Relaxed structures: NiAl(110) on WC-ended W2C(110) (ζ-Fe2N structure)

The metal film is strained to fit the substrate, and the learned potential PET-MAD placed it. DFT then relaxed the substrate's upper half and the film's two nearest planes, with the rest of the film rigid.

The substrate's slab alone (36 C and 72 W atoms), relaxed in r2SCAN+rVV10:
108
Lattice="0 5.1952 0 -23.0364 0 0 0 0 29.0702" pbc="T T F"
C -21.899 1.214 5.5
C -14.22 1.214 5.5
C -6.541 1.214 5.5
C -18.059 1.382 5.501
C -10.38 1.382 5.501
C -2.702 1.382 5.501
W -16.16 0.579 5.801
W -8.481 0.579 5.801
W -0.802 0.579 5.801
W -19.999 2.018 5.8
W -12.321 2.018 5.8
W -4.642 2.018 5.8
C -19.386 3.89 6.342
C -15.546 3.902 6.342
C -11.707 3.89 6.342
C -7.867 3.902 6.342
C -4.028 3.89 6.342
C -0.188 3.902 6.342
W -17.464 3.062 6.637
W -9.785 3.062 6.637
W -2.106 3.062 6.637
W -21.303 4.73 6.638
W -13.625 4.73 6.638
W -5.946 4.73 6.638
W -18.651 0.368 7.41
W -10.972 0.368 7.41
W -3.293 0.368 7.41
W -22.49 2.228 7.411
W -14.811 2.228 7.411
W -7.132 2.228 7.411
W -19.765 3.017 8.35
W -12.086 3.017 8.35
W -4.407 3.017 8.35
W -15.926 4.775 8.35
W -8.247 4.775 8.35
W -0.568 4.775 8.35
W -20.995 0.405 9.237
W -13.316 0.405 9.237
W -5.637 0.405 9.237
W -17.155 2.193 9.237
W -9.476 2.193 9.237
W -1.797 2.193 9.237
C -22.901 1.325 9.292
C -19.062 1.272 9.292
C -15.223 1.325 9.292
C -11.383 1.272 9.292
C -7.544 1.325 9.292
C -3.704 1.272 9.292
W -22.162 3.019 10.249
W -14.483 3.019 10.249
W -6.804 3.019 10.249
C -20.233 3.896 10.202
C -16.394 3.896 10.202
C -12.554 3.896 10.202
C -8.715 3.896 10.202
C -4.875 3.896 10.202
C -1.036 3.896 10.202
W -18.322 4.774 10.249
W -10.644 4.774 10.249
W -2.965 4.774 10.249
W -15.641 0.406 11.167
W -7.963 0.406 11.167
W -0.284 0.406 11.167
W -19.481 2.191 11.167
W -11.802 2.191 11.167
W -4.123 2.191 11.167
W -16.948 3.028 12.065
W -9.269 3.028 12.065
W -1.591 3.028 12.065
W -20.787 4.764 12.066
W -13.109 4.764 12.066
W -5.43 4.764 12.066
W -18.081 0.323 13.004
W -10.402 0.323 13.004
W -2.724 0.323 13.004
C -20.004 1.313 12.963
C -16.164 1.284 12.963
C -12.325 1.313 12.963
C -8.486 1.284 12.963
C -4.646 1.313 12.963
C -0.807 1.284 12.963
W -21.921 2.274 13.004
W -14.242 2.274 13.004
W -6.564 2.274 13.004
W -19.174 3.024 13.974
W -11.495 3.024 13.974
W -3.816 3.024 13.974
W -23.013 4.769 13.974
W -15.334 4.769 13.974
W -7.655 4.769 13.974
W -20.596 0.475 14.722
W -12.918 0.475 14.722
W -5.239 0.475 14.722
W -16.757 2.123 14.722
W -9.079 2.123 14.722
W -1.4 2.123 14.722
W -21.614 3.069 15.49
W -13.936 3.069 15.49
W -6.257 3.069 15.49
W -17.777 4.723 15.49
W -10.098 4.723 15.49
W -2.419 4.723 15.49
C -15.992 3.733 15.749
C -8.314 3.733 15.749
C -0.635 3.733 15.749
C -19.832 4.06 15.751
C -12.153 4.06 15.751
C -4.474 4.06 15.751

The strained film alone (40 Al and 40 Ni atoms), relaxed in r2SCAN+rVV10:
80
Lattice="0 5.1952 0 -23.0364 0 0 0 0 29.0702" pbc="T T F"
Al -0.294 0.07 17.848
Al -7.205 0.589 17.848
Al -14.116 1.109 17.848
Al -21.027 1.628 17.848
Al -4.902 2.148 17.848
Al -11.813 2.667 17.848
Al -18.724 3.187 17.848
Al -2.598 3.706 17.848
Al -9.509 4.226 17.848
Al -16.42 4.745 17.848
Ni -11.813 0.07 17.98
Ni -18.724 0.589 17.98
Ni -2.598 1.109 17.98
Ni -9.509 1.628 17.98
Ni -16.42 2.148 17.98
Ni -0.294 2.667 17.98
Ni -7.205 3.187 17.98
Ni -14.116 3.706 17.98
Ni -21.027 4.226 17.98
Ni -4.902 4.745 17.98
Ni -15.268 0.329 19.939
Al -3.75 0.329 19.915
Ni -22.179 0.849 19.939
Al -10.661 0.849 19.915
Al -17.572 1.368 19.915
Ni -6.053 1.368 19.939
Ni -12.964 1.888 19.939
Al -1.446 1.888 19.915
Ni -19.875 2.407 19.939
Al -8.357 2.407 19.915
Al -15.268 2.927 19.915
Ni -3.75 2.927 19.939
Al -22.179 3.446 19.915
Ni -10.661 3.446 19.939
Ni -17.572 3.966 19.939
Al -6.053 3.966 19.915
Al -12.964 4.485 19.915
Ni -1.446 4.485 19.939
Al -19.875 5.005 19.915
Ni -8.357 5.005 19.939
Ni -11.812 0.069 21.941
Al -0.294 0.069 21.941
Ni -18.723 0.588 21.941
Al -7.205 0.588 21.941
Al -14.116 1.108 21.941
Ni -2.597 1.108 21.941
Al -21.027 1.627 21.941
Ni -9.508 1.627 21.941
Ni -16.419 2.147 21.941
Al -4.901 2.147 21.941
Al -11.812 2.666 21.941
Ni -0.294 2.667 21.941
Al -18.723 3.186 21.941
Ni -7.205 3.186 21.941
Ni -14.116 3.706 21.941
Al -2.597 3.706 21.941
Ni -21.027 4.225 21.941
Al -9.508 4.225 21.941
Al -16.419 4.745 21.941
Ni -4.901 4.745 21.941
Ni -15.267 0.329 23.961
Al -3.749 0.329 23.961
Ni -22.178 0.848 23.961
Al -10.66 0.848 23.961
Al -17.571 1.368 23.961
Ni -6.053 1.368 23.961
Ni -12.964 1.887 23.961
Al -1.446 1.887 23.961
Ni -19.875 2.407 23.961
Al -8.357 2.407 23.961
Al -15.267 2.926 23.961
Ni -3.749 2.926 23.961
Al -22.178 3.446 23.961
Ni -10.66 3.446 23.961
Ni -17.571 3.965 23.961
Al -6.053 3.965 23.961
Al -12.964 4.485 23.961
Ni -1.446 4.485 23.961
Al -19.875 5.004 23.961
Ni -8.357 5.004 23.961
